Computed properties of Ba2CuCl4I2 (I4/mmm)

The formula and the starting structure were drawn at random, so another structure may well be more stable.

PBEsol: plane-wave DFT (Quantum ESPRESSO), gave the structure
MACE-MPA-0: machine-learned potential, relaxed for itself
SCAN: meta-GGA DFT (VASP), at the PBEsol geometry

Computing times, on virtual CPUs of a shared server
Method | k-points | One run
PBEsol (Quantum ESPRESSO) | 6×6×6 | 4.8 min on 8 CPUs
SCAN (VASP) | 6×6×6 | not given
MACE-MPA-0 | n/a | under 1 s on 1 CPU
One run is the wall time to compute the 9-atom cell from scratch, at fixed geometry with those k-points, plus any analysis of its bands, orbitals and charges, which differs between methods.

A machine-learned potential finds that this structure, once disturbed, distorts and gains at least 47 meV per atom. The density of states is a broadened average over interpolated bands, and can be 20% or more from the value at the Fermi level itself. Spin-orbit coupling is left out of the properties listed below, though the crystal holds I. The formation energy's elemental references include the I2 molecule. The spins were started parallel, and another order may lie lower.

The crystal is tetragonal (I4/mmm). Its primitive cell in extended XYZ format, in Å:
9
Lattice="-3.6975 3.6975 5.3855 3.6975 -3.6975 5.3855 3.6975 3.6975 -5.3855" pbc="T T T"
Cl 0 2.24 5.386
Cl 2.24 0 5.386
Cl 3.697 1.458 0
Cl 1.458 3.697 0
Cu 0 0 5.386
I 0 0 8.591
I 0 0 2.18
Ba 0 3.697 2.693
Ba 3.697 0 2.693

At 0 K, MACE-MPA-0 finds it unstable, with imaginary vibration at the zone centre (down to 30i cm⁻¹).

Property | PBEsol | MACE-MPA-0 | SCAN
Band gap (eV) | 0.00 | n/a | 0.14
Formation energy (eV/atom) | −1.669 | −1.721 | n/a
Spin moment per atom (μB) | 0.01 | n/a | 0.11
Volume per atom (Å³) | 32.72 | 35.67 | n/a
Density of states at E_F (states/eV per atom) | 0.24 | n/a | n/a

It has no band gap in PBEsol, and the states at the Fermi level are mainly Cl p and Cu d.